Relaxed structures: I4/mcm SrS2(100) on P4/nmm BiOI(001)

2 cells of SrS2(100) on 6 of BiOI(001), with [001] along [100]; the film is strained by +4.6% and −1.8% in the plane and −0.2% along its normal. The learned potential PET-MAD placed the film on the substrate, for up to three pairs of terminations. DFT then relaxed up to 6 Å on each side of the interface, with the rest of the substrate held and the rest of the film rigid, and the same atoms of each slab alone.

The interface (24 Bi, 24 I, 24 O, 48 S and 24 Sr atoms), relaxed in r2SCAN+rVV10:
144
Lattice="7.9895 0 0 0 11.9842 0 0 0 48" pbc="T T F"
I 1.996 0.003 6.563
I 5.991 0.003 6.563
I 1.996 3.998 6.563
I 5.991 3.998 6.563
I 1.996 7.993 6.563
I 5.991 7.993 6.563
Bi 3.992 1.995 8.421
Bi 7.986 1.995 8.421
Bi 3.992 5.989 8.421
Bi 7.986 5.989 8.421
Bi 3.992 9.984 8.421
Bi 7.986 9.984 8.421
O 0 0 9.639
O 3.995 0 9.639
O 1.997 1.996 9.638
O 5.992 1.996 9.638
O 0 3.994 9.639
O 3.995 3.994 9.639
O 1.997 5.991 9.638
O 5.992 5.991 9.638
O 0 7.989 9.639
O 3.995 7.989 9.639
O 1.997 9.985 9.638
O 5.992 9.985 9.638
Bi 1.997 0 10.858
Bi 5.992 0 10.858
Bi 1.997 3.995 10.858
Bi 5.992 3.995 10.858
Bi 1.997 7.99 10.858
Bi 5.992 7.99 10.858
I 0 1.997 12.701
I 3.995 1.997 12.701
I 0 5.992 12.701
I 3.995 5.992 12.701
I 0 9.987 12.701
I 3.995 9.987 12.701
I 1.997 0 15.803
I 5.992 0 15.803
I 1.997 3.995 15.803
I 5.992 3.995 15.803
I 1.997 7.99 15.803
I 5.992 7.99 15.803
Bi 0 1.997 17.646
Bi 3.995 1.997 17.646
Bi 0 5.992 17.646
Bi 3.995 5.992 17.646
Bi 0 9.987 17.646
Bi 3.995 9.987 17.646
O 0.007 0.014 18.847
O 3.99 0.014 18.847
O 4.002 7.976 18.846
O 7.985 7.976 18.847
O 1.998 9.995 18.841
O 5.993 9.979 18.841
O 1.998 2.026 18.873
O 5.993 2.032 18.869
O 0.002 3.995 18.91
O 3.997 3.995 18.91
O 1.998 5.957 18.869
O 5.993 5.963 18.873
Bi 1.998 4.001 20.079
Bi 5.993 3.988 20.079
Bi 1.996 8.007 20.102
Bi 5.992 8.009 20.059
Bi 1.997 11.965 20.059
Bi 5.991 11.967 20.102
I 0.004 9.986 21.84
I 3.999 9.988 21.84
I 4.031 1.935 21.977
I 7.96 1.936 21.98
I 0.036 6.054 21.977
I 3.965 6.053 21.98
S 2.019 3.214 24.671
S 6.013 4.783 24.672
S 2.017 9.042 24.731
S 6.013 10.941 24.73
Sr 0.028 1.057 25.508
Sr 4.012 1.058 25.508
Sr 0.017 6.939 25.508
Sr 4.022 6.941 25.508
S 6.015 9.274 26.033
S 2.019 10.708 26.035
S 6.016 3.269 26.143
S 2.019 4.728 26.142
S 6.016 0.32 27.708
S 2.021 1.698 27.715
S 6.016 6.3 27.714
S 2.021 7.677 27.708
Sr 0.024 9.991 28.412
Sr 4.019 9.991 28.408
Sr 0.024 3.999 28.47
Sr 4.019 3.999 28.465
S 2.025 0.231 29.238
S 6.014 7.765 29.239
S 6.014 1.753 29.267
S 2.025 6.244 29.267
S 2.035 3.255 30.763
S 6.006 4.743 30.768
S 2.035 9.247 30.763
S 6.006 10.735 30.768
Sr 0.025 1.003 31.502
Sr 4.019 1.004 31.52
Sr 0.025 6.995 31.502
Sr 4.019 6.996 31.52
S 6.037 3.248 32.259
S 2.009 4.745 32.259
S 6.037 9.241 32.259
S 2.009 10.737 32.259
S 6.029 0.259 33.808
S 2.011 1.747 33.813
S 6.029 6.251 33.808
S 2.011 7.739 33.813
Sr 4.019 3.999 34.547
Sr 4.019 9.991 34.547
Sr 0.024 4 34.565
Sr 0.024 9.992 34.565
S 2.042 0.252 35.304
S 6.004 1.749 35.304
S 2.042 6.245 35.304
S 6.004 7.741 35.304
S 2.027 3.224 36.817
S 6.019 4.776 36.822
S 2.027 9.216 36.817
S 6.019 10.768 36.822
Sr 0.026 1.003 37.624
Sr 4.018 1.002 37.631
Sr 0.026 6.995 37.624
Sr 4.018 6.994 37.631
S 6.019 3.3 38.337
S 2.025 4.692 38.337
S 6.019 9.292 38.337
S 2.025 10.684 38.337
S 6.02 0.349 40.011
S 2.023 1.658 40.013
S 6.02 6.341 40.011
S 2.023 7.65 40.013
Sr 0.024 3.993 40.539
Sr 4.021 3.997 40.54
Sr 0.024 9.985 40.539
Sr 4.021 9.989 40.54
S 2.022 0.093 41.44
S 6.019 1.905 41.446
S 2.022 6.086 41.44
S 6.019 7.897 41.446

The strained slab of I4/mcm SrS2(100) alone (48 S and 24 Sr atoms), relaxed in r2SCAN+rVV10:
72
Lattice="7.9895 0 0 0 11.9842 0 0 0 30.24" pbc="T T F"
S 2.03 3.091 6.718
S 6.025 4.909 6.717
S 2.03 9.083 6.718
S 6.025 10.901 6.717
Sr 0.032 1.004 7.62
Sr 4.027 1.004 7.62
Sr 0.032 6.996 7.62
Sr 4.027 6.996 7.62
S 6.025 3.332 8.142
S 2.029 4.669 8.142
S 6.025 9.324 8.142
S 2.029 10.661 8.142
S 6.024 0.317 9.81
S 2.03 1.691 9.81
S 6.024 6.309 9.81
S 2.03 7.683 9.81
Sr 0.032 4.001 10.52
Sr 4.027 4 10.516
Sr 0.032 9.993 10.52
Sr 4.027 9.992 10.516
S 2.033 0.229 11.337
S 6.022 1.779 11.337
S 2.033 6.221 11.337
S 6.022 7.771 11.337
S 2.042 3.256 12.849
S 2.042 9.248 12.849
S 6.013 4.744 12.854
S 6.013 10.736 12.854
Sr 0.032 1.004 13.589
Sr 4.027 1.005 13.607
Sr 0.032 6.996 13.589
Sr 4.027 6.997 13.607
S 6.045 3.25 14.345
S 2.017 4.746 14.346
S 6.045 9.242 14.345
S 2.017 10.738 14.346
S 6.037 0.26 15.894
S 2.019 1.748 15.899
S 6.037 6.252 15.894
S 2.019 7.74 15.899
Sr 4.027 4 16.634
Sr 4.027 9.992 16.634
Sr 0.032 4.001 16.651
Sr 0.032 9.993 16.651
S 2.05 0.254 17.39
S 6.012 1.75 17.391
S 2.05 6.246 17.39
S 6.012 7.742 17.391
S 2.035 3.225 18.903
S 6.026 4.777 18.908
S 2.035 9.217 18.903
S 6.026 10.769 18.908
Sr 0.034 1.004 19.711
Sr 4.026 1.003 19.718
Sr 0.034 6.996 19.711
Sr 4.026 6.995 19.718
S 6.027 3.301 20.423
S 2.033 4.693 20.423
S 6.027 9.294 20.423
S 2.033 10.685 20.423
S 6.027 0.35 22.097
S 2.031 1.659 22.099
S 6.027 6.342 22.097
S 2.031 7.651 22.099
Sr 0.031 3.995 22.625
Sr 4.029 3.998 22.627
Sr 0.031 9.987 22.625
Sr 4.029 9.991 22.627
S 2.03 0.095 23.526
S 6.027 1.906 23.532
S 2.03 6.087 23.526
S 6.027 7.898 23.532
